Relaxed structures from a DFT study of these cases:
- an O vacancy with added 2 H near the interface of orthorhombic Hf0.5Zr0.5O2(100) on amorphous SiO2
- an O vacancy near the interface of orthorhombic Hf0.5Zr0.5O2(100) on amorphous SiO2

They can include metastable forms and reference structures, such as a clean host or a free molecule. Learned potentials proposed many of the starting structures, and made any amorphous part.

A periodic cell (H2Hf25O173Si37Zr25), relaxed in r2SCAN:
262
Lattice="11.3069 0 0 0.0483 11.343 0 0 0 25.8547" pbc="T T T"
O 11.191 10.269 0.032
O 2.878 6.006 0.125
O 6.749 1.058 0.158
O 4.941 7.661 0.213
O 7.266 8.847 0.245
O 9.322 1.87 0.269
O 0.35 6.778 0.3
O 4.899 4.113 0.373
O 2.452 10.925 0.361
Zr 2.426 1.843 0.944
Zr 9.121 4.114 0.933
Hf 1.108 4.977 0.948
Hf 3.565 9.318 1.067
Zr 11.304 8.601 1.179
Hf 5.922 2.772 1.344
Zr 4.651 5.839 1.261
Zr 6.854 10.692 1.288
Hf 10.478 0.608 1.44
Hf 8.23 7.407 1.391
O 8.822 10.736 1.742
O 4.262 1.593 1.76
O 10.928 3.684 1.809
O 6.589 6.221 1.851
O 1.873 8.438 1.875
O 7.693 3.318 2.413
O 2.039 3.411 2.42
O 5.324 10.083 2.394
O 0.957 1.084 2.459
O 3.193 5.583 2.607
O 8.879 5.608 2.563
O 9.915 7.93 2.551
O 4.184 7.915 2.658
O 11.072 10.221 2.687
O 6.489 1.021 2.75
O 0.7 6.122 2.93
O 5.298 4.051 2.972
O 7.498 8.694 2.961
O 3.018 10.707 2.999
O 9.802 1.616 3.103
Zr 4.584 0.513 3.616
Zr 0.279 2.862 3.612
Zr 7.05 5.126 3.643
Zr 2.454 7.327 3.598
Zr 9.313 9.698 3.741
Hf 7.966 1.826 4.014
Hf 3.447 4.093 3.996
Hf 10.284 6.289 3.979
Hf 5.672 8.607 3.963
Hf 1.269 10.893 3.999
O 3.533 2.032 4.434
O 10.293 4.214 4.47
O 5.811 6.551 4.469
O 1.292 8.761 4.542
O 8.129 11.112 4.519
O 0.536 1.296 5.012
O 7.318 3.569 5.047
O 5.126 10.366 5.015
O 2.797 5.817 5.076
O 9.587 8.098 5.065
O 1.694 3.586 5.203
O 8.451 5.844 5.214
O 6.212 1.327 5.336
O 3.936 8.154 5.282
O 10.774 10.38 5.271
O 2.598 11.168 5.647
O 4.726 4.278 5.694
O 0.051 6.417 5.715
O 6.989 8.813 5.68
O 9.169 2.007 5.774
Zr 2.335 1.85 6.281
Zr 9.139 4.085 6.285
Zr 4.558 6.382 6.261
Zr 0.171 8.488 6.272
Zr 6.892 10.922 6.266
Hf 10.396 0.607 6.591
Hf 1.378 5.194 6.649
Hf 8.161 7.43 6.585
Hf 3.709 9.779 6.631
Hf 5.892 2.919 6.651
O 10.955 3.912 7.147
O 6.417 6.279 7.135
O 4.194 1.793 7.18
O 8.686 10.835 7.182
O 1.854 9.129 7.364
O 0.858 1.092 7.534
O 7.653 3.473 7.734
O 3.243 5.545 7.734
O 9.935 7.934 7.693
O 5.462 10.264 7.652
O 2.032 3.366 7.945
O 8.769 5.706 7.863
O 4.226 8.034 7.873
O 10.979 10.24 7.873
O 6.606 1.188 7.979
O 7.54 8.574 8.347
O 3.186 10.994 8.43
O 9.811 1.739 8.466
O 5.284 3.956 8.473
O 0.667 6.027 8.468
Zr 2.331 7.348 8.5
Zr 0.213 2.895 8.923
Zr 6.907 5.272 8.916
Zr 9.249 9.762 8.883
Zr 4.82 0.748 8.972
Hf 1.307 10.713 9.043
Hf 10.165 6.411 9.231
Hf 5.751 8.76 9.25
Hf 7.983 1.985 9.338
Hf 3.422 4.128 9.358
O 5.645 6.718 9.721
O 1.385 8.7 9.823
O 10.272 4.343 9.862
O 0.825 1.19 10
O 8.363 11.304 10.032
O 3.656 2.043 10.123
O 5.272 10.535 10.22
O 2.752 5.934 10.265
O 9.637 8.204 10.295
O 7.315 3.747 10.424
O 8.393 6.022 10.44
O 10.795 10.398 10.372
H 2.988 8.593 10.459
O 6.267 1.499 10.627
O 1.618 3.581 10.605
O 3.883 8.465 10.862
O 7.025 8.967 10.965
O 4.689 4.412 11.084
O 0.041 6.625 11.09
O 9.148 2.214 11.204
O 2.255 10.781 11.202
Zr 0.119 8.744 11.45
Zr 2.211 1.506 11.467
Zr 9.043 4.296 11.53
Zr 4.445 6.468 11.491
Hf 9.963 0.408 11.657
Zr 6.799 10.987 11.665
Hf 1.241 5.276 11.814
Hf 8.232 7.588 11.882
Hf 5.923 3.082 12.041
O 6.366 6.442 12.2
H 1.871 8.432 12.42
O 0.272 1.469 12.522
O 10.885 3.994 12.507
Hf 3.426 9.768 12.609
O 8.508 11.061 12.645
O 2.961 5.918 12.847
O 9.905 8.199 12.909
O 3.492 0.684 13.018
O 8.772 5.824 13.034
O 11.022 10.321 12.971
O 6.131 1.303 13.102
O 1.911 3.204 13.241
O 7.411 3.838 13.243
O 5.331 10.376 13.234
O 4.605 7.801 13.308
Si 0.286 2.837 13.358
O 4.484 3.286 13.514
Si 6.101 7.283 13.637
O 7.318 8.298 13.595
Si 4.916 0.535 13.84
O 0.773 5.839 13.776
Si 10.326 9.294 14.046
Si 7.791 5.168 14.174
Si 3.15 3.438 14.366
Si 2.235 6.087 14.361
O 2.644 9.798 14.389
O 6.471 6.037 14.656
O 11.059 2.618 14.815
O 0.26 8.674 14.868
O 2.896 4.827 15.138
O 9.188 9.634 15.142
O 2.453 7.36 15.318
Si 1.791 8.841 15.355
O 4.863 0.72 15.456
O 2.873 2.291 15.479
O 8.666 4.967 15.516
O 0.342 0.245 15.991
Si 11.072 1.743 16.17
Si 4.123 1.843 16.403
O 9.459 7.358 16.449
O 9.513 1.591 16.557
O 5.039 3.188 16.571
Si 9.142 8.948 16.628
Si 9.392 5.768 16.738
O 1.662 9.472 16.855
O 10.806 5.026 17.031
Si 0.448 10.492 17.213
O 0.561 2.643 17.254
O 7.494 3.044 17.339
O 7.705 9.143 17.399
O 10.344 9.695 17.439
Si 8.722 2.151 17.845
Si 6.047 3.578 17.781
O 3.684 1.393 17.9
Si 11.104 3.811 18.083
O 8.651 5.558 18.145
O 6.112 5.15 18.178
O 0.651 0.066 18.524
O 8.167 0.888 18.662
O 9.764 3.082 18.678
Si 7.036 8.906 18.887
Si 7.351 5.805 19.037
O 5.579 2.729 19.073
O 5.426 9.038 19.177
O 0.689 4.324 19.302
O 7.314 7.381 19.297
Si 4.263 1.841 19.372
O 1.271 6.897 19.669
O 7.747 9.949 19.893
Si 8.425 0.037 20.005
O 0.602 9.392 20.007
Si 0.272 10.955 20.02
O 4.716 0.523 20.16
O 10.024 11.159 20.271
O 3.303 2.661 20.404
Si 1.161 5.43 20.352
O 3.084 8.696 20.445
O 7.486 5.064 20.459
Si 1.539 8.23 20.557
Si 4.688 8.776 20.622
O 2.629 5.101 20.909
O 0.99 0.454 21.139
O 7.885 0.909 21.225
O 5.081 4.388 21.197
O 5.226 7.431 21.347
Si 3.573 3.921 21.43
O 0.176 5.515 21.64
Si 4.684 0.145 21.742
Si 6.578 4.62 21.721
O 5.071 9.92 21.708
O 1.004 7.957 22.065
O 7.186 3.253 22.299
O 3.25 0.393 22.375
Si 7.205 1.656 22.448
Si 1.686 0.659 22.569
O 5.719 1.043 22.597
Si 0.432 6.622 22.809
O 6.5 5.766 22.864
Si 5.475 7.025 22.901
O 3.383 3.688 23.027
O 1.404 2.146 23.143
O 4.084 6.7 23.635
O 10.385 6.759 23.67
O 6.182 8.228 23.746
O 1.208 10.928 23.669
O 8.097 1.375 23.773
O 1.613 6.232 23.822
Si 2.518 2.86 24.128
Si 2.817 6.962 24.647
O 3.318 1.736 24.949
O 2.649 8.487 25.154
Si 5.881 8.691 25.249
Si 7.944 1.889 25.276
Si 10.192 6.44 25.265
Si 1.139 11.101 25.26
O 1.878 3.59 25.479
O 10.691 4.797 25.512
O 7.454 3.395 25.62
O 5.21 10.116 25.63
O 0.598 1.229 25.781
O 8.642 5.899 25.812
O 9.691 7.987 25.85

A periodic cell (H2Hf25O173Si37Zr25), relaxed in r2SCAN:
262
Lattice="11.3069 0 0 0.0483 11.343 0 0 0 25.8547" pbc="T T T"
O 9.69 7.992 0.003
O 11.192 10.269 0.027
O 6.734 1.069 0.156
O 2.881 6.007 0.155
O 4.944 7.655 0.231
O 7.265 8.842 0.248
O 9.311 1.886 0.291
O 0.351 6.785 0.307
O 4.881 4.114 0.387
O 2.45 10.918 0.374
Zr 9.118 4.125 0.944
Zr 2.422 1.841 0.955
Hf 1.102 4.984 0.955
Hf 3.559 9.296 1.064
Zr 11.3 8.607 1.188
Zr 4.648 5.833 1.289
Zr 6.833 10.695 1.276
Hf 10.471 0.609 1.435
Hf 5.912 2.779 1.353
Hf 8.232 7.402 1.394
O 8.801 10.738 1.737
O 4.253 1.599 1.78
O 10.922 3.69 1.827
O 6.6 6.197 1.845
O 1.87 8.44 1.87
O 7.689 3.321 2.42
O 2.027 3.405 2.448
O 5.324 10.085 2.413
O 0.941 1.088 2.458
O 3.192 5.58 2.636
O 8.901 5.608 2.573
O 9.913 7.931 2.554
O 6.486 1.027 2.739
O 4.165 7.917 2.673
O 11.045 10.237 2.683
O 0.698 6.128 2.917
O 5.284 4.044 2.988
O 7.487 8.675 2.966
O 3.02 10.729 3.028
O 9.79 1.621 3.107
Zr 4.605 0.519 3.629
Zr 0.26 2.852 3.617
Zr 7.063 5.119 3.642
Zr 2.427 7.324 3.624
Zr 9.271 9.704 3.719
Hf 7.951 1.825 4.018
Hf 3.427 4.084 4.01
Hf 10.308 6.306 4.005
Hf 5.656 8.594 3.976
Hf 1.269 10.885 3.985
O 3.506 1.997 4.47
O 10.339 4.247 4.524
O 5.83 6.532 4.467
O 1.254 8.798 4.484
O 8.089 11.11 4.519
O 0.516 1.284 5.031
O 7.296 3.564 5.045
O 9.576 8.095 5.049
O 2.754 5.809 5.096
O 5.07 10.346 5.05
O 1.674 3.553 5.236
O 8.465 5.842 5.208
O 6.168 1.309 5.32
O 3.965 8.08 5.294
O 10.721 10.38 5.261
O 4.688 4.267 5.706
O 0.192 6.525 5.69
O 6.968 8.818 5.684
O 2.487 11.087 5.723
O 9.168 2.025 5.76
Zr 2.303 1.81 6.314
Zr 9.095 4.102 6.294
Zr 4.607 6.338 6.298
Zr 0.078 8.633 6.262
Zr 6.856 10.919 6.291
Hf 10.382 0.637 6.598
Hf 1.359 5.119 6.64
Hf 8.142 7.432 6.587
Hf 3.668 9.69 6.633
Hf 5.824 2.879 6.672
O 6.459 6.261 7.142
O 1.935 8.586 7.103
O 8.694 10.818 7.139
O 4.127 1.744 7.236
O 10.919 3.976 7.206
O 0.837 1.127 7.601
O 3.123 5.674 7.629
O 9.889 8.004 7.648
O 7.572 3.458 7.678
O 5.438 10.235 7.7
O 8.867 5.716 7.826
O 11.068 10.225 7.82
O 4.262 8.006 7.923
O 6.546 1.172 7.964
O 1.946 3.419 7.966
O 0.731 6.351 8.259
O 7.537 8.593 8.338
O 9.77 1.635 8.41
O 5.217 3.971 8.433
O 3.093 10.827 8.389
Zr 2.453 7.402 8.806
Zr 7.046 5.165 8.933
Zr 9.232 9.812 8.864
Zr 4.801 0.616 9.001
Zr 11.31 2.932 9.002
Hf 1.244 10.895 9.118
Hf 10.246 6.52 9.213
Hf 3.398 3.985 9.348
Hf 5.783 8.686 9.275
Hf 7.969 2.041 9.359
O 5.664 6.674 9.722
O 1.245 8.835 9.656
O 3.559 1.908 10.029
O 8.291 11.287 10.008
O 0.664 1.263 10.123
O 10.803 4.663 10.127
O 2.724 5.786 10.169
O 9.651 8.241 10.263
O 10.722 10.464 10.338
O 8.445 6.043 10.358
O 5.074 10.393 10.372
O 7.107 3.731 10.536
O 6.2 1.415 10.632
O 1.71 3.484 10.722
O 3.624 8.178 10.674
O 7.043 8.961 10.943
O 0.236 6.842 11.013
O 9.193 2.2 11.137
O 4.598 4.279 11.117
H 2.734 8.16 11.165
O 2.178 10.816 11.175
Zr 9.028 4.241 11.384
Zr 4.476 6.302 11.449
Zr 0.142 8.845 11.406
Zr 2.173 1.578 11.534
Hf 9.996 0.444 11.689
Hf 1.067 5.22 11.745
Zr 6.826 10.962 11.668
Hf 8.27 7.563 11.853
Hf 5.921 3.042 12.122
O 6.386 6.389 12.156
H 1.96 8.463 12.234
Hf 3.536 9.813 12.415
O 0.246 1.456 12.644
O 10.814 3.948 12.568
O 2.876 5.91 12.73
O 8.518 11.093 12.65
O 3.563 0.699 12.93
O 9.927 8.227 12.857
O 8.769 5.847 12.965
O 11.033 10.344 12.961
O 4.619 7.796 13.148
O 6.187 1.278 13.155
O 1.865 3.173 13.316
O 7.42 3.827 13.268
O 5.355 10.365 13.261
Si 0.236 2.842 13.456
O 7.313 8.308 13.521
O 4.458 3.264 13.575
Si 6.106 7.279 13.557
O 0.713 5.846 13.719
Si 4.937 0.525 13.846
Si 10.344 9.294 14.018
Si 7.818 5.186 14.123
Si 2.199 6.093 14.248
O 2.674 9.809 14.168
Si 3.114 3.447 14.403
O 6.489 6.064 14.609
O 0.311 8.681 14.789
O 11.012 2.648 14.92
O 2.856 4.871 15.092
O 9.232 9.617 15.145
O 2.504 7.388 15.151
Si 1.864 8.871 15.193
O 4.82 0.723 15.454
O 2.837 2.32 15.537
O 8.697 5.009 15.471
O 0.379 0.261 16
Si 11.055 1.725 16.24
Si 4.112 1.856 16.413
O 9.543 7.355 16.448
O 5.024 3.205 16.562
Si 9.236 8.94 16.638
O 9.506 1.51 16.651
Si 9.417 5.765 16.713
O 1.8 9.496 16.697
O 10.805 4.986 17.038
Si 0.582 10.462 17.165
O 7.487 3.077 17.29
O 0.53 2.596 17.356
O 7.813 9.149 17.438
O 10.483 9.66 17.409
Si 6.043 3.612 17.754
O 3.708 1.392 17.914
Si 8.67 2.163 17.868
Si 11.068 3.799 18.127
O 8.647 5.579 18.11
O 6.111 5.185 18.153
O 0.938 11.281 18.515
O 8.01 0.965 18.713
O 9.706 3.1 18.706
Si 7.1 8.918 18.91
Si 7.358 5.818 19.016
O 5.583 2.778 19.06
O 5.483 9.061 19.188
O 0.648 4.33 19.34
O 7.344 7.388 19.324
Si 4.292 1.859 19.373
O 1.273 6.904 19.69
O 7.816 9.959 19.919
Si 8.45 0.074 19.984
Si 0.328 10.948 19.978
O 10.083 11.292 20.009
O 0.53 9.368 20.12
O 4.776 0.551 20.162
O 3.315 2.658 20.407
O 7.484 5.051 20.426
Si 1.156 5.435 20.371
O 3.086 8.732 20.391
Si 1.553 8.234 20.581
Si 4.694 8.789 20.606
O 2.625 5.093 20.917
O 0.982 0.447 21.145
O 5.081 4.385 21.207
O 8.02 0.866 21.298
O 5.195 7.436 21.347
Si 3.574 3.915 21.437
Si 4.709 0.157 21.737
Si 6.589 4.613 21.698
O 0.179 5.523 21.663
O 5.06 9.926 21.706
O 1.108 7.927 22.111
O 7.208 3.241 22.261
O 3.271 0.432 22.357
Si 7.255 1.648 22.45
Si 1.7 0.662 22.563
O 5.773 1.023 22.59
O 6.516 5.769 22.835
Si 0.465 6.613 22.836
Si 5.473 7.014 22.892
O 3.384 3.679 23.035
O 1.403 2.142 23.149
O 4.096 6.666 23.649
O 10.411 6.779 23.682
O 6.172 8.216 23.747
O 1.243 10.925 23.671
O 8.12 1.404 23.797
O 1.623 6.185 23.861
Si 2.515 2.856 24.137
Si 2.832 6.94 24.66
O 3.312 1.73 24.961
O 2.667 8.472 25.149
Si 7.936 1.907 25.294
Si 10.198 6.449 25.271
Si 5.881 8.679 25.252
Si 1.146 11.1 25.26
O 1.878 3.586 25.493
O 10.693 4.802 25.523
O 7.442 3.411 25.638
O 5.211 10.107 25.633
O 0.595 1.225 25.781
O 8.645 5.904 25.809

A periodic cell (H2Hf25O173Si37Zr25, charge +1, net moment 1 μB), relaxed in r2SCAN:
262
Lattice="11.3069 0 0 0.0483 11.343 0 0 0 25.8547" pbc="T T T"
O 9.68 7.992 0.006
O 11.183 10.274 0.035
O 2.871 6.011 0.147
O 6.728 1.067 0.153
O 4.94 7.654 0.221
O 9.303 1.879 0.284
O 0.34 6.782 0.31
O 7.259 8.841 0.257
O 4.868 4.108 0.397
O 2.443 10.921 0.374
Zr 2.422 1.841 0.948
Zr 9.113 4.12 0.937
Hf 1.092 4.975 0.935
Hf 3.551 9.295 1.048
Zr 11.29 8.606 1.186
Zr 4.641 5.838 1.278
Zr 6.829 10.697 1.27
Hf 10.464 0.608 1.433
Hf 5.911 2.775 1.352
Hf 8.226 7.397 1.396
O 8.795 10.734 1.743
O 4.252 1.59 1.78
O 10.917 3.686 1.823
O 6.593 6.189 1.848
O 1.86 8.444 1.876
O 7.689 3.32 2.425
O 2.028 3.409 2.438
O 5.325 10.089 2.418
O 0.937 1.087 2.465
O 3.204 5.585 2.648
O 8.896 5.607 2.579
O 9.909 7.927 2.558
O 6.489 1.024 2.739
O 4.163 7.92 2.656
O 11.037 10.234 2.689
O 0.7 6.126 2.93
O 5.288 4.025 3.001
O 7.483 8.663 2.977
O 3.013 10.722 3.041
O 9.787 1.615 3.112
Zr 4.602 0.511 3.618
Zr 0.263 2.85 3.61
Zr 7.058 5.114 3.639
Zr 2.422 7.33 3.609
Zr 9.264 9.7 3.717
Hf 7.949 1.815 4.012
Hf 3.427 4.077 4.003
Hf 10.306 6.303 4.004
Hf 5.645 8.594 3.964
Hf 1.258 10.884 3.983
O 3.488 1.982 4.459
O 10.334 4.239 4.515
O 5.819 6.532 4.463
O 1.237 8.792 4.498
O 8.081 11.099 4.53
O 0.507 1.283 5.047
O 7.298 3.556 5.059
O 2.752 5.81 5.108
O 9.569 8.094 5.057
O 5.06 10.343 5.061
O 1.676 3.553 5.226
O 8.468 5.831 5.216
O 6.173 1.3 5.323
O 3.937 8.084 5.266
O 10.708 10.387 5.279
O 4.681 4.249 5.71
O 0.179 6.522 5.717
O 6.954 8.815 5.691
O 2.463 11.072 5.735
O 9.165 2.011 5.764
Zr 2.316 1.802 6.285
Zr 9.113 4.082 6.288
Zr 4.576 6.339 6.268
Zr 0.072 8.634 6.264
Zr 6.847 10.902 6.288
Hf 10.375 0.638 6.613
Hf 1.361 5.126 6.634
Hf 8.127 7.425 6.576
Hf 3.653 9.679 6.624
Hf 5.862 2.88 6.655
O 6.438 6.228 7.101
O 1.924 8.553 7.134
O 4.148 1.731 7.19
O 10.946 3.968 7.175
O 8.683 10.831 7.169
O 0.833 1.137 7.63
O 9.887 7.962 7.648
O 7.628 3.442 7.724
O 3.134 5.661 7.672
O 5.42 10.23 7.726
O 8.796 5.694 7.846
O 11.043 10.22 7.847
O 1.995 3.397 7.923
O 4.28 7.978 7.871
O 6.529 1.172 7.966
O 0.748 6.266 8.336
O 7.514 8.547 8.344
O 9.758 1.753 8.436
O 5.245 3.981 8.413
O 3.062 10.81 8.383
Zr 2.49 7.409 8.847
Zr 6.952 5.228 8.894
Zr 9.202 9.752 8.873
Zr 4.733 0.648 8.983
Zr 0.186 2.893 8.963
Hf 10.218 6.438 9.179
Hf 1.221 10.867 9.152
Hf 7.926 1.931 9.332
Hf 3.426 4.006 9.334
Hf 5.706 8.712 9.283
O 5.708 6.643 9.674
O 1.223 8.776 9.682
O 3.517 1.966 9.916
O 10.334 4.4 9.859
O 8.215 11.265 9.938
O 0.563 1.221 10.166
O 2.749 5.808 10.24
O 9.643 8.172 10.252
O 7.304 3.709 10.414
O 8.422 6 10.404
O 4.983 10.431 10.436
O 10.685 10.397 10.38
O 3.85 8.184 10.539
O 6.179 1.447 10.639
O 1.571 3.562 10.597
O 7.018 8.986 10.933
O 4.685 4.312 11.05
O 0.127 6.648 11.024
O 2.222 10.776 11.113
O 9.165 2.215 11.153
Zr 4.487 6.381 11.425
Zr 0.138 8.75 11.409
Zr 9.034 4.294 11.505
Zr 2.178 1.585 11.569
Hf 10.095 0.489 11.69
Zr 6.825 10.991 11.692
Hf 1.242 5.253 11.815
Hf 8.244 7.58 11.822
Hf 3.613 9.637 12.022
Hf 5.912 3.057 12.097
O 6.407 6.41 12.146
H 1.976 8.432 12.243
O 10.872 4.025 12.53
O 8.551 11.132 12.59
O 0.26 1.507 12.732
O 2.988 5.892 12.795
O 9.902 8.225 12.85
O 8.787 5.844 12.999
O 11.072 10.326 12.963
O 3.43 0.802 13.056
O 6.098 1.28 13.145
O 4.629 7.803 13.123
O 7.443 3.847 13.236
O 5.241 10.372 13.157
O 1.904 3.331 13.294
Si 0.288 2.933 13.461
O 7.309 8.331 13.514
O 4.529 3.394 13.571
Si 6.113 7.293 13.551
Si 4.842 0.499 13.82
O 0.805 5.926 13.757
Si 10.329 9.297 14.003
Si 7.807 5.196 14.151
O 2.603 9.897 14.162
H 2.342 10.832 14.211
Si 2.289 6.144 14.297
Si 3.178 3.526 14.399
O 6.478 6.076 14.604
O 0.285 8.656 14.795
O 11.07 2.783 14.932
O 2.595 7.495 15.13
O 9.215 9.63 15.118
O 2.927 4.93 15.156
Si 1.808 8.886 15.23
O 4.772 0.674 15.444
O 2.871 2.365 15.49
O 8.682 5.019 15.493
O 0.412 0.329 15.963
Si 11.097 1.808 16.22
Si 4.116 1.851 16.394
O 5.068 3.17 16.539
O 9.523 7.38 16.45
O 9.549 1.575 16.611
Si 9.201 8.967 16.621
Si 9.413 5.788 16.733
O 1.757 9.562 16.697
O 10.811 5.025 17.045
Si 0.531 10.54 17.159
O 0.577 2.65 17.348
O 7.513 3.073 17.309
O 7.779 9.172 17.41
O 10.442 9.724 17.371
Si 6.058 3.588 17.756
O 3.677 1.412 17.892
Si 8.716 2.174 17.861
Si 11.095 3.835 18.132
O 6.111 5.163 18.148
O 8.647 5.586 18.123
O 0.798 0.028 18.503
O 8.097 0.938 18.677
O 9.745 3.11 18.705
Si 7.075 8.931 18.89
O 5.579 2.747 19.049
Si 7.344 5.822 19.014
O 5.464 9.079 19.18
O 0.678 4.359 19.34
O 7.314 7.396 19.283
Si 4.265 1.859 19.362
O 1.312 6.921 19.69
O 7.805 9.959 19.898
Si 8.45 0.067 19.988
O 0.578 9.388 20.035
Si 0.32 10.964 19.986
O 4.718 0.54 20.149
O 10.074 11.251 20.119
O 3.304 2.674 20.397
O 7.48 5.077 20.431
Si 1.178 5.459 20.379
O 3.098 8.761 20.433
Si 1.564 8.258 20.577
Si 4.707 8.811 20.616
O 2.638 5.111 20.94
O 1.012 0.446 21.136
O 5.092 4.373 21.202
O 7.962 0.889 21.26
O 5.21 7.451 21.344
Si 3.581 3.92 21.438
Si 4.702 0.169 21.732
Si 6.593 4.626 21.703
O 0.179 5.553 21.653
O 5.104 9.947 21.707
O 1.06 7.974 22.095
O 7.233 3.267 22.271
O 3.272 0.405 22.383
Si 7.239 1.671 22.437
Si 1.703 0.656 22.567
O 5.743 1.079 22.567
O 6.507 5.776 22.843
Si 0.447 6.647 22.825
Si 5.473 7.027 22.891
O 3.395 3.679 23.036
O 1.411 2.139 23.147
O 4.09 6.687 23.643
O 10.396 6.788 23.68
O 6.177 8.225 23.747
O 1.224 10.927 23.674
O 8.1 1.396 23.784
O 1.612 6.223 23.846
Si 2.521 2.856 24.13
Si 2.826 6.95 24.653
O 3.316 1.734 24.965
O 2.658 8.48 25.155
Si 7.928 1.902 25.282
Si 10.188 6.449 25.266
Si 5.881 8.681 25.25
Si 1.136 11.104 25.261
O 1.875 3.588 25.483
O 10.685 4.799 25.515
O 7.436 3.406 25.638
O 5.207 10.106 25.636
O 0.591 1.23 25.787
O 8.639 5.901 25.813
